Relaxed structures from a DFT study of an adlayer of CH3C on Si-terminated TaSi2(10-12)

They can include metastable forms and reference structures, such as a clean host or a free molecule. Learned potentials proposed many of the starting structures, and made any amorphous part.

A slab (C20H30Si60Ta27), relaxed in rev-vdW-DF2 with the first 45 atoms held:
137
Lattice="14.3049 0 0 -4.6427 10.6756 0 0 0 25" pbc="T T F"
Si 10.787 1.638 6
Si 6.519 2.264 6.038
Si -0.298 5.197 6
Si 9.74 5.822 6.038
Si 2.923 8.755 6
Si -1.344 9.381 6.038
Si 13.721 0.529 6.488
Si 2.636 4.087 6.488
Si 5.857 7.646 6.488
Ta 8.317 0.564 6.88
Si 4.068 1.101 6.86
Ta 11.538 4.123 6.88
Si 7.289 4.66 6.86
Ta 0.454 7.681 6.88
Si 10.509 8.218 6.86
Ta 0.257 3.004 7.31
Ta 3.478 6.563 7.31
Ta 6.698 10.121 7.31
Ta 1.67 0.107 7.74
Ta 4.891 3.665 7.74
Ta 8.112 7.224 7.74
Si 9.069 3.049 7.759
Si -2.015 6.607 7.759
Si 1.205 10.166 7.759
Si 12.182 1.921 8.132
Si 1.098 5.48 8.132
Si 4.319 9.038 8.132
Si 6.761 2.045 8.581
Si 2.493 2.671 8.62
Si 9.981 5.604 8.581
Si 5.714 6.229 8.62
Si -1.103 9.162 8.581
Si 8.935 9.788 8.62
Si 9.695 0.936 9.069
Si -1.389 4.494 9.069
Si 1.831 8.053 9.069
Si 0.042 1.508 9.442
Si 3.263 5.067 9.442
Si 6.483 8.625 9.442
Ta 4.291 0.971 9.461
Ta 7.512 4.53 9.461
Ta 10.733 8.088 9.461
Ta 10.536 3.411 9.891
Ta -0.548 6.97 9.891
Ta 2.672 10.528 9.891
Ta 11.923 0.511 10.307
Si 5.032 3.464 10.285
Si 8.272 7.008 10.293
Si -2.834 10.581 10.313
Ta 0.852 4.062 10.354
Ta 4.087 7.646 10.368
Si 8.2 2.305 10.664
Si 11.39 5.896 10.748
Si 0.343 9.466 10.708
Si 1.721 6.66 11.127
Si 2.756 2.432 11.209
Si 12.798 3.024 11.163
Si 9.18 9.597 11.199
Si 4.952 10.194 11.218
Si 5.967 6.019 11.257
Si -2.192 8.489 11.523
Si 5.648 1.369 11.627
Si 8.881 4.914 11.634
Ta 3.505 4.948 12.012
Ta 6.789 8.502 12.032
Ta 0.299 1.365 12.059
Si 10.363 1.982 12.09
Si -0.715 5.469 12.219
Si 2.467 9.048 12.179
Ta 6.582 3.777 12.386
Ta 9.737 7.364 12.391
Ta 3.249 0.178 12.56
Si 12.256 0.518 12.934
Ta 7.964 1.019 12.929
Si 1.317 3.908 12.923
Ta 11.084 4.525 12.901
Ta 0.017 8.191 12.874
Si 4.508 7.6 13.006
Si 4.196 2.787 13.239
Si 7.455 6.217 13.318
Si 1.872 6.35 13.448
Si -3.643 9.742 13.368
Si 12.886 2.831 13.659
Si -2.333 7.556 13.698
Si 5.068 9.831 13.699
Si 5.546 0.407 13.771
Si 8.786 3.491 13.795
C 0.428 2.705 13.947
C 0.115 6.203 13.951
C 3.601 6.346 13.987
C 1.73 9.44 13.953
C 6.9 9.85 13.957
C 10.844 6.229 14.212
C -1.771 9.297 14.24
C 7.28 4.644 14.337
C 4.208 1.444 14.505
C 8.638 1.665 14.672
H 1.748 1.573 15.229
H 8.539 9.226 15.245
C 0.822 2.152 15.313
C -0.32 5.744 15.329
H 3.35 8.895 15.331
C 2.247 9.023 15.32
C 7.462 9.457 15.315
H 4.749 5.154 15.371
H -1.414 5.699 15.428
C 3.913 5.858 15.389
H 0.064 4.741 15.572
C 10.273 6.315 15.63
H 0.046 1.464 15.696
H 9.31 5.789 15.689
H 1.809 8.069 15.66
H 6.96 8.554 15.707
C 6.966 4.535 15.828
H 3.054 5.324 15.835
C -1.567 9.417 15.751
C 9.249 1.588 16.024
C 4.039 1.778 15.988
H 10.318 1.875 15.994
H 6.297 3.686 16.045
H 10.099 7.353 15.969
H -0.569 9.806 16.004
H 3.649 2.8 16.119
H 0.975 2.936 16.076
H 0.06 6.444 16.094
H 4.175 6.686 16.074
H 2.011 9.783 16.085
H 7.338 10.26 16.064
H 6.5 5.447 16.229
H -2.309 10.089 16.214
H -1.667 8.442 16.26
H 9.185 0.557 16.419
H 7.88 4.379 16.427
H 10.946 5.838 16.366
H 3.364 1.113 16.539
H 5.015 1.74 16.503
H 8.76 2.26 16.751

A slab (C20H30Si60Ta27), relaxed in rev-vdW-DF2 with the first 45 atoms held:
137
Lattice="14.3049 0 0 -4.6427 10.6756 0 0 0 25" pbc="T T F"
Si 10.787 1.638 6
Si 6.519 2.264 6.038
Si -0.298 5.197 6
Si 9.74 5.822 6.038
Si 2.923 8.755 6
Si -1.344 9.381 6.038
Si 13.721 0.529 6.488
Si 2.636 4.087 6.488
Si 5.857 7.646 6.488
Ta 8.317 0.564 6.88
Si 4.068 1.101 6.86
Ta 11.538 4.123 6.88
Si 7.289 4.66 6.86
Ta 0.454 7.681 6.88
Si 10.509 8.218 6.86
Ta 0.257 3.004 7.31
Ta 3.478 6.563 7.31
Ta 6.698 10.121 7.31
Ta 1.67 0.107 7.74
Ta 4.891 3.665 7.74
Ta 8.112 7.224 7.74
Si 9.069 3.049 7.759
Si -2.015 6.607 7.759
Si 1.205 10.166 7.759
Si 12.182 1.921 8.132
Si 1.098 5.48 8.132
Si 4.319 9.038 8.132
Si 6.761 2.045 8.581
Si 2.493 2.671 8.62
Si 9.981 5.604 8.581
Si 5.714 6.229 8.62
Si -1.103 9.162 8.581
Si 8.935 9.788 8.62
Si 9.695 0.936 9.069
Si -1.389 4.494 9.069
Si 1.831 8.053 9.069
Si 0.042 1.508 9.442
Si 3.263 5.067 9.442
Si 6.483 8.625 9.442
Ta 4.291 0.971 9.461
Ta 7.512 4.53 9.461
Ta 10.733 8.088 9.461
Ta 10.536 3.411 9.891
Ta -0.548 6.97 9.891
Ta 2.672 10.528 9.891
Ta 11.923 0.511 10.307
Si 5.032 3.464 10.285
Si 8.272 7.008 10.293
Si -2.834 10.581 10.313
Ta 0.852 4.062 10.354
Ta 4.087 7.646 10.368
Si 8.2 2.305 10.664
Si 11.39 5.896 10.748
Si 0.343 9.466 10.708
Si 1.721 6.66 11.127
Si 2.756 2.433 11.209
Si 12.798 3.025 11.164
Si 9.18 9.597 11.199
Si 4.952 10.194 11.217
Si 5.967 6.02 11.257
Si -2.191 8.489 11.523
Si 5.649 1.37 11.627
Si 8.881 4.914 11.634
Ta 3.505 4.948 12.012
Ta 6.79 8.503 12.032
Ta 0.299 1.365 12.059
Si 10.362 1.982 12.09
Si -0.715 5.469 12.22
Si 2.467 9.048 12.179
Ta 6.582 3.778 12.387
Ta 9.737 7.365 12.39
Ta 3.249 0.178 12.559
Si 12.257 0.518 12.932
Ta 7.963 1.019 12.928
Si 1.317 3.909 12.922
Ta 11.084 4.525 12.902
Ta 0.017 8.192 12.874
Si 4.509 7.602 13.007
Si 4.196 2.787 13.238
Si 7.455 6.218 13.318
Si 1.872 6.351 13.448
Si -3.643 9.743 13.368
Si 12.886 2.83 13.661
Si -2.334 7.558 13.697
Si 5.069 9.832 13.699
Si 5.545 0.407 13.771
Si 8.787 3.49 13.797
C 0.429 2.705 13.947
C 0.115 6.204 13.952
C 3.601 6.346 13.986
C 1.729 9.441 13.954
C 6.901 9.852 13.956
C 10.844 6.231 14.211
C -1.772 9.299 14.24
C 7.279 4.645 14.336
C 4.211 1.447 14.507
C 8.623 1.665 14.676
H 1.75 1.574 15.228
H 8.541 9.233 15.245
C 0.826 2.156 15.313
C -0.32 5.747 15.331
H 3.352 8.901 15.331
C 2.249 9.025 15.32
C 7.463 9.462 15.316
H 4.745 5.149 15.369
H -1.414 5.733 15.441
C 3.913 5.857 15.389
H 0.037 4.731 15.562
C 10.272 6.315 15.629
H 0.05 1.471 15.702
H 9.3 5.804 15.682
H 1.815 8.069 15.661
H 6.963 8.559 15.709
C 6.967 4.538 15.828
H 3.053 5.328 15.837
C -1.569 9.421 15.75
C 9.211 1.589 16.039
C 4.044 1.784 15.988
H 10.279 1.882 16.029
H 6.306 3.683 16.047
H 10.113 7.353 15.976
H -0.569 9.804 16.004
H 3.634 2.798 16.119
H 0.984 2.942 16.073
H 0.088 6.43 16.096
H 4.181 6.685 16.072
H 2.01 9.784 16.086
H 7.339 10.267 16.062
H 6.493 5.446 16.226
H -2.307 10.099 16.21
H -1.676 8.448 16.261
H 9.145 0.556 16.429
H 7.883 4.392 16.427
H 10.936 5.821 16.363
H 3.387 1.107 16.547
H 5.024 1.769 16.497
H 8.704 2.255 16.758

A slab (C20H30Si60Ta27), relaxed in rev-vdW-DF2 with the first 45 atoms held:
137
Lattice="14.3049 0 0 -4.6427 10.6756 0 0 0 25" pbc="T T F"
Si 10.787 1.638 6
Si 6.519 2.264 6.038
Si -0.298 5.197 6
Si 9.74 5.822 6.038
Si 2.923 8.755 6
Si -1.344 9.381 6.038
Si 13.721 0.529 6.488
Si 2.636 4.087 6.488
Si 5.857 7.646 6.488
Ta 8.317 0.564 6.88
Si 4.068 1.101 6.86
Ta 11.538 4.123 6.88
Si 7.289 4.66 6.86
Ta 0.454 7.681 6.88
Si 10.509 8.218 6.86
Ta 0.257 3.004 7.31
Ta 3.478 6.563 7.31
Ta 6.698 10.121 7.31
Ta 1.67 0.107 7.74
Ta 4.891 3.665 7.74
Ta 8.112 7.224 7.74
Si 9.069 3.049 7.759
Si -2.015 6.607 7.759
Si 1.205 10.166 7.759
Si 12.182 1.921 8.132
Si 1.098 5.48 8.132
Si 4.319 9.038 8.132
Si 6.761 2.045 8.581
Si 2.493 2.671 8.62
Si 9.981 5.604 8.581
Si 5.714 6.229 8.62
Si -1.103 9.162 8.581
Si 8.935 9.788 8.62
Si 9.695 0.936 9.069
Si -1.389 4.494 9.069
Si 1.831 8.053 9.069
Si 0.042 1.508 9.442
Si 3.263 5.067 9.442
Si 6.483 8.625 9.442
Ta 4.291 0.971 9.461
Ta 7.512 4.53 9.461
Ta 10.733 8.088 9.461
Ta 10.536 3.411 9.891
Ta -0.548 6.97 9.891
Ta 2.672 10.528 9.891
Ta 11.942 0.498 10.337
Si 5.036 3.461 10.296
Ta 0.852 4.081 10.34
Si 8.291 7.027 10.34
Si -2.84 10.582 10.281
Ta 4.093 7.632 10.364
Si 8.197 2.296 10.697
Si 11.37 5.912 10.746
Si 0.316 9.457 10.674
Si 1.724 6.592 11.074
Si 4.947 10.16 11.124
Si 2.737 2.486 11.238
Si 12.784 3.073 11.16
Si 9.196 9.565 11.245
Si 5.975 6.024 11.252
Si 8.867 4.938 11.637
Si 5.647 1.377 11.661
Si -2.225 8.52 11.667
Ta 0.284 1.458 12.005
Ta 3.52 4.935 12.013
Ta 6.768 8.507 12.036
Si 10.372 1.942 12.065
Si -0.778 5.482 12.169
Si 2.505 9.041 12.263
Ta 3.311 0.263 12.367
Ta 6.559 3.8 12.446
Ta 9.82 7.355 12.551
Ta 0.05 8.099 12.813
Ta 11.069 4.458 12.851
Si 12.396 0.474 12.973
Ta 7.924 0.996 12.955
Si 1.235 4.146 13.01
Si 4.527 7.683 13.063
Si 4.208 2.697 13.324
Si 7.494 6.238 13.345
Si -3.713 10.035 13.266
Si 1.971 6.582 13.424
Si 5.198 10.159 13.496
Si 12.892 2.829 13.634
Si 0.818 10.628 13.652
Si 8.781 3.451 13.767
C 0.279 5.907 13.821
C 0.43 2.757 13.9
C 3.694 6.26 13.923
C 3.602 9.348 13.907
Si -2.266 7.695 13.997
C 6.904 9.882 13.997
C 11.246 6.025 14.189
C 7.29 4.639 14.346
C 4.098 1.142 14.352
C -3.773 8.715 14.489
C 8.675 1.71 14.67
H 1.713 1.571 15.17
C 0.814 2.188 15.261
H -0.911 4.845 15.324
H 4.78 4.958 15.255
C -0.136 5.624 15.262
C 3.943 5.663 15.3
H 2.121 8.548 15.304
C 3.07 9.119 15.312
H 7.975 8.65 15.406
C 7.16 9.381 15.407
H 3.071 5.081 15.649
C 10.794 5.672 15.624
H 0.018 1.529 15.656
H 10.775 4.583 15.803
H 0.731 5.27 15.847
H 9.767 6.031 15.798
H -0.517 6.525 15.768
H 6.271 8.865 15.812
H 2.863 10.068 15.827
C 3.914 1.036 15.861
H 10.438 1.877 15.899
C 7.072 4.561 15.853
H 3.785 8.544 15.923
C 9.366 1.607 15.987
H 0.996 2.965 16.024
C 10.273 8.876 15.986
H 3.45 0.074 16.145
H 6.557 3.626 16.136
H 4.165 6.418 16.075
H 7.418 10.194 16.108
H 6.471 5.403 16.228
H 9.72 9.8 16.212
H 3.293 1.84 16.282
H 9.314 0.582 16.398
H 4.888 1.094 16.379
H 8.023 4.595 16.411
H 11.441 6.113 16.402
H 9.706 8.042 16.429
H -3.08 8.938 16.544
H 8.931 2.288 16.739

A slab (C24H36Si60Ta27), relaxed in rev-vdW-DF2 with the first 45 atoms held:
147
Lattice="14.3049 0 0 -4.6427 10.6756 0 0 0 25" pbc="T T F"
Si 10.787 1.638 6
Si 6.519 2.264 6.038
Si -0.298 5.197 6
Si 9.74 5.822 6.038
Si 2.923 8.755 6
Si -1.344 9.381 6.038
Si 13.721 0.529 6.488
Si 2.636 4.087 6.488
Si 5.857 7.646 6.488
Ta 8.317 0.564 6.88
Si 4.068 1.101 6.86
Ta 11.538 4.123 6.88
Si 7.289 4.66 6.86
Ta 0.454 7.681 6.88
Si 10.509 8.218 6.86
Ta 0.257 3.004 7.31
Ta 3.478 6.563 7.31
Ta 6.698 10.121 7.31
Ta 1.67 0.107 7.74
Ta 4.891 3.665 7.74
Ta 8.112 7.224 7.74
Si 9.069 3.049 7.759
Si -2.015 6.607 7.759
Si 1.205 10.166 7.759
Si 12.182 1.921 8.132
Si 1.098 5.48 8.132
Si 4.319 9.038 8.132
Si 6.761 2.045 8.581
Si 2.493 2.671 8.62
Si 9.981 5.604 8.581
Si 5.714 6.229 8.62
Si -1.103 9.162 8.581
Si 8.935 9.788 8.62
Si 9.695 0.936 9.069
Si -1.389 4.494 9.069
Si 1.831 8.053 9.069
Si 0.042 1.508 9.442
Si 3.263 5.067 9.442
Si 6.483 8.625 9.442
Ta 4.291 0.971 9.461
Ta 7.512 4.53 9.461
Ta 10.733 8.088 9.461
Ta 10.536 3.411 9.891
Ta -0.548 6.97 9.891
Ta 2.672 10.528 9.891
Ta 11.944 0.499 10.337
Si 5.04 3.474 10.284
Ta 0.852 4.079 10.333
Si 8.28 7.021 10.317
Ta 4.076 7.637 10.348
Si -2.801 10.577 10.313
Si 8.157 2.33 10.689
Si 0.297 9.465 10.738
Si 11.36 5.907 10.758
Si 12.811 2.99 11.027
Si 1.712 6.586 11.045
Si 4.949 10.124 11.068
Si 2.735 2.457 11.193
Si 5.97 6.041 11.213
Si 9.189 9.567 11.211
Si 8.829 4.943 11.647
Si 5.646 1.402 11.66
Si -2.254 8.506 11.67
Ta 0.323 1.407 11.982
Ta 3.512 4.974 11.975
Ta 6.748 8.507 12.011
Si 10.366 1.844 12.13
Si -0.768 5.41 12.144
Si 2.475 9.046 12.212
Ta 3.352 0.239 12.467
Ta 6.493 3.841 12.451
Ta 9.763 7.343 12.479
Ta -0.024 8.019 12.846
Ta 7.922 1.042 12.941
Ta 11.027 4.421 12.854
Si 12.406 0.55 13.025
Si 1.3 4.144 13.016
Si 4.509 7.69 13.027
Si 4.089 2.882 13.238
Si 7.455 6.307 13.292
Si -3.722 9.987 13.254
Si -1.226 3.039 13.378
Si 1.962 6.588 13.393
Si 5.188 10.121 13.438
C 11.455 2.253 13.806
C 0.291 5.871 13.814
Si 5.55 0.587 13.949
C 0.488 2.739 13.903
Si 8.661 3.621 13.869
C 3.675 6.297 13.911
C 3.528 9.407 13.852
C 6.918 9.838 13.928
Si -2.385 7.588 13.956
C 0.07 9.643 14.14
C 11.051 5.982 14.195
C 7.178 4.79 14.351
C 4.288 1.771 14.626
C -3.668 8.792 14.589
C 8.168 1.923 14.715
C -0.173 5.568 15.236
H 1.661 1.539 15.257
C 11.094 1.983 15.26
C 0.745 2.143 15.277
H -0.967 4.801 15.258
H 4.616 4.93 15.295
C 3.859 5.719 15.307
H 2.361 8.275 15.318
H 8.042 8.578 15.272
C 3.063 9.127 15.274
C 7.161 9.228 15.301
H 10.442 1.103 15.369
H -0.07 1.456 15.565
H 6.312 8.584 15.598
C -0.312 9.409 15.619
H 10.592 2.83 15.745
H 2.928 5.248 15.671
C 10.617 5.772 15.657
H 2.549 9.985 15.726
H 12.012 1.773 15.84
C 6.89 4.891 15.848
H 0.665 5.185 15.843
H 9.545 5.995 15.777
H -0.575 6.451 15.754
H -1.387 9.586 15.774
H -0.103 8.377 15.947
H 3.917 8.872 15.925
H 10.765 4.733 15.991
C 10.267 8.976 16.048
C 3.906 1.963 16.078
H 0.842 2.897 16.077
H 6.39 5.838 16.1
H 4.152 6.473 16.058
H 7.304 9.977 16.1
C 8.033 1.879 16.208
H 3.31 2.874 16.237
H 6.251 4.074 16.218
H 9.717 9.913 16.222
H 0.237 10.064 16.319
H 7.817 4.868 16.447
H 11.17 6.407 16.371
H 3.33 1.121 16.495
H 6.966 1.92 16.484
H 9.651 8.159 16.453
H 8.42 0.923 16.603
H 4.81 2.054 16.707
H -3.133 9.012 16.681
H 8.536 2.692 16.753

A slab (C24H36Si60Ta27), relaxed in rev-vdW-DF2 with the first 45 atoms held:
147
Lattice="14.3049 0 0 -4.6427 10.6756 0 0 0 25" pbc="T T F"
Si 10.787 1.638 6
Si 6.519 2.264 6.038
Si -0.298 5.197 6
Si 9.74 5.822 6.038
Si 2.923 8.755 6
Si -1.344 9.381 6.038
Si 13.721 0.529 6.488
Si 2.636 4.087 6.488
Si 5.857 7.646 6.488
Ta 8.317 0.564 6.88
Si 4.068 1.101 6.86
Ta 11.538 4.123 6.88
Si 7.289 4.66 6.86
Ta 0.454 7.681 6.88
Si 10.509 8.218 6.86
Ta 0.257 3.004 7.31
Ta 3.478 6.563 7.31
Ta 6.698 10.121 7.31
Ta 1.67 0.107 7.74
Ta 4.891 3.665 7.74
Ta 8.112 7.224 7.74
Si 9.069 3.049 7.759
Si -2.015 6.607 7.759
Si 1.205 10.166 7.759
Si 12.182 1.921 8.132
Si 1.098 5.48 8.132
Si 4.319 9.038 8.132
Si 6.761 2.045 8.581
Si 2.493 2.671 8.62
Si 9.981 5.604 8.581
Si 5.714 6.229 8.62
Si -1.103 9.162 8.581
Si 8.935 9.788 8.62
Si 9.695 0.936 9.069
Si -1.389 4.494 9.069
Si 1.831 8.053 9.069
Si 0.042 1.508 9.442
Si 3.263 5.067 9.442
Si 6.483 8.625 9.442
Ta 4.291 0.971 9.461
Ta 7.512 4.53 9.461
Ta 10.733 8.088 9.461
Ta 10.536 3.411 9.891
Ta -0.548 6.97 9.891
Ta 2.672 10.528 9.891
Ta 11.945 0.499 10.337
Si 5.04 3.475 10.284
Ta 0.852 4.079 10.333
Si 8.28 7.021 10.317
Ta 4.076 7.637 10.349
Si -2.801 10.576 10.312
Si 8.157 2.33 10.689
Si 0.297 9.464 10.738
Si 11.359 5.907 10.758
Si 12.811 2.991 11.027
Si 1.712 6.585 11.044
Si 4.949 10.124 11.068
Si 2.735 2.458 11.192
Si 5.97 6.04 11.213
Si 9.19 9.567 11.213
Si 8.829 4.943 11.648
Si 5.646 1.403 11.66
Si -2.255 8.505 11.67
Ta 0.323 1.407 11.982
Ta 3.512 4.974 11.975
Ta 6.748 8.507 12.011
Si 10.367 1.843 12.131
Si -0.768 5.41 12.145
Si 2.475 9.047 12.212
Ta 3.352 0.239 12.463
Ta 6.492 3.841 12.453
Ta 9.764 7.344 12.483
Ta -0.024 8.021 12.846
Ta 7.922 1.042 12.941
Ta 11.028 4.42 12.854
Si 12.407 0.549 13.027
Si 1.299 4.144 13.015
Si 4.509 7.691 13.028
Si 4.086 2.882 13.239
Si 7.454 6.307 13.293
Si -3.719 9.987 13.255
Si -1.226 3.038 13.379
Si 1.962 6.588 13.392
Si 5.187 10.122 13.437
C 11.456 2.252 13.806
C 0.291 5.871 13.814
Si 5.549 0.587 13.949
C 0.489 2.739 13.904
Si 8.66 3.62 13.869
C 3.675 6.297 13.911
C 3.528 9.407 13.853
C 6.917 9.837 13.929
Si -2.385 7.586 13.957
C 0.064 9.646 14.141
C 11.057 5.977 14.197
C 7.179 4.789 14.351
C 4.298 1.78 14.632
C -3.682 8.78 14.58
C 8.168 1.922 14.716
C -0.171 5.568 15.236
H 1.672 1.547 15.255
C 11.096 1.983 15.261
C 0.752 2.144 15.277
H -0.967 4.803 15.258
H 4.616 4.932 15.296
C 3.857 5.718 15.307
H 2.357 8.277 15.317
H 8.026 8.567 15.274
C 3.06 9.127 15.274
C 7.151 9.225 15.302
H 10.451 1.098 15.371
H -0.058 1.452 15.566
H 6.296 8.59 15.597
C -0.322 9.414 15.619
H 10.585 2.826 15.743
H 2.926 5.244 15.668
C 10.626 5.766 15.66
H 2.549 9.986 15.726
H 12.015 1.783 15.842
C 6.89 4.889 15.849
H 0.667 5.182 15.841
H 9.552 5.98 15.781
H -0.57 6.451 15.755
H -1.397 9.595 15.772
H -0.119 8.381 15.948
H 3.914 8.869 15.925
H 10.782 4.727 15.995
C 10.253 8.965 16.039
C 3.918 1.972 16.084
H 0.845 2.899 16.077
H 6.386 5.835 16.1
H 4.146 6.473 16.058
H 7.3 9.973 16.101
C 8.038 1.877 16.209
H 3.325 2.885 16.243
H 6.253 4.07 16.218
H 9.698 9.899 16.212
H 0.227 10.067 16.32
H 7.816 4.87 16.448
H 11.175 6.405 16.373
H 9.64 8.146 16.447
H 3.341 1.132 16.501
H 6.97 1.903 16.486
H 8.438 0.925 16.603
H 4.823 2.06 16.712
H -3.148 9.007 16.673
H 8.531 2.696 16.753

A slab (C24H36Si60Ta27), relaxed in rev-vdW-DF2 with the first 45 atoms held:
147
Lattice="14.3049 0 0 -4.6427 10.6756 0 0 0 25" pbc="T T F"
Si 10.787 1.638 6
Si 6.519 2.264 6.038
Si -0.298 5.197 6
Si 9.74 5.822 6.038
Si 2.923 8.755 6
Si -1.344 9.381 6.038
Si 13.721 0.529 6.488
Si 2.636 4.087 6.488
Si 5.857 7.646 6.488
Ta 8.317 0.564 6.88
Si 4.068 1.101 6.86
Ta 11.538 4.123 6.88
Si 7.289 4.66 6.86
Ta 0.454 7.681 6.88
Si 10.509 8.218 6.86
Ta 0.257 3.004 7.31
Ta 3.478 6.563 7.31
Ta 6.698 10.121 7.31
Ta 1.67 0.107 7.74
Ta 4.891 3.665 7.74
Ta 8.112 7.224 7.74
Si 9.069 3.049 7.759
Si -2.015 6.607 7.759
Si 1.205 10.166 7.759
Si 12.182 1.921 8.132
Si 1.098 5.48 8.132
Si 4.319 9.038 8.132
Si 6.761 2.045 8.581
Si 2.493 2.671 8.62
Si 9.981 5.604 8.581
Si 5.714 6.229 8.62
Si -1.103 9.162 8.581
Si 8.935 9.788 8.62
Si 9.695 0.936 9.069
Si -1.389 4.494 9.069
Si 1.831 8.053 9.069
Si 0.042 1.508 9.442
Si 3.263 5.067 9.442
Si 6.483 8.625 9.442
Ta 4.291 0.971 9.461
Ta 7.512 4.53 9.461
Ta 10.733 8.088 9.461
Ta 10.536 3.411 9.891
Ta -0.548 6.97 9.891
Ta 2.672 10.528 9.891
Ta 11.936 0.52 10.334
Si 5.059 3.463 10.317
Ta 0.855 4.079 10.348
Si 8.283 7.018 10.313
Ta 4.081 7.617 10.337
Si -2.823 10.591 10.284
Si 11.382 5.906 10.737
Si 0.294 9.447 10.689
Si 8.139 2.348 10.758
Si 12.796 3.027 11.045
Si 4.948 10.108 11.027
Si 1.729 6.566 11.068
Si 2.749 2.482 11.213
Si 5.969 6.008 11.211
Si 9.177 9.575 11.193
Si 5.608 1.384 11.648
Si 8.83 4.947 11.669
Si -2.217 8.519 11.66
Ta 0.291 1.416 11.975
Ta 3.527 4.948 12.011
Ta 6.764 8.524 11.982
Si 10.316 1.852 12.146
Si 2.503 8.961 12.13
Si -0.745 5.487 12.212
Ta 3.272 0.282 12.453
Ta 6.542 3.785 12.48
Ta 9.793 7.355 12.465
Ta 11.061 4.462 12.846
Ta 7.807 0.863 12.854
Ta 0.059 8.159 12.941
Si 12.384 0.586 13.016
Si 1.289 4.131 13.028
Si 4.543 7.667 13.026
Si -3.776 9.999 13.239
Si 4.234 2.749 13.292
Si 7.363 6.429 13.255
Si -1.259 3.029 13.393
Si 1.968 6.562 13.438
Si 5.215 10.156 13.377
C 11.374 2.314 13.815
C 3.592 9.37 13.806
Si 5.44 0.064 13.87
C 0.454 2.738 13.911
C 0.308 5.848 13.853
C 3.698 6.279 13.928
Si -2.314 7.705 13.95
C 6.93 9.856 13.903
Si 8.698 4.032 13.954
C 11.154 6.085 14.141
C 7.833 2.424 14.194
C 3.958 1.232 14.352
C 7.415 5.234 14.588
C -3.571 8.892 14.63
C 0.304 9.041 14.715
C 10.911 2.013 15.237
H 10.163 1.202 15.268
H 1.401 1.374 15.293
C 0.638 2.157 15.306
H -0.862 4.718 15.318
H 4.819 5.018 15.273
C -0.158 5.568 15.274
C 3.939 5.668 15.301
H 8.104 8.662 15.26
C 3.231 9.1 15.26
C 7.188 9.265 15.278
H 2.577 8.222 15.368
H 3.089 5.025 15.597
C 10.771 5.85 15.619
H 6.373 8.579 15.57
H -0.29 1.677 15.664
C 7.404 2.213 15.657
H 10.452 2.881 15.733
H -0.669 6.427 15.727
H 2.73 9.948 15.745
C 3.67 1.335 15.85
H 6.328 2.418 15.778
H 9.697 6.034 15.775
H 4.148 8.889 15.84
H 11.763 1.692 15.86
H 10.971 4.815 15.944
H 0.696 5.311 15.924
H 7.571 1.177 15.995
C 7.045 5.418 16.047
H 3.169 2.282 16.1
H 0.924 2.911 16.06
H 4.081 6.416 16.1
C 10.351 9.082 16.082
H 7.285 10.023 16.075
H 3.031 0.517 16.22
H 6.492 6.354 16.221
C 0.17 8.996 16.208
H 9.755 9.993 16.242
H 11.324 6.498 16.321
H 4.596 1.313 16.448
H 7.947 2.86 16.369
H 6.43 4.601 16.453
H 9.774 8.239 16.497
H -0.898 9.036 16.483
H 0.558 8.041 16.603
H 7.949 5.457 16.681
H -3.051 9.171 16.712
H 0.672 9.811 16.753
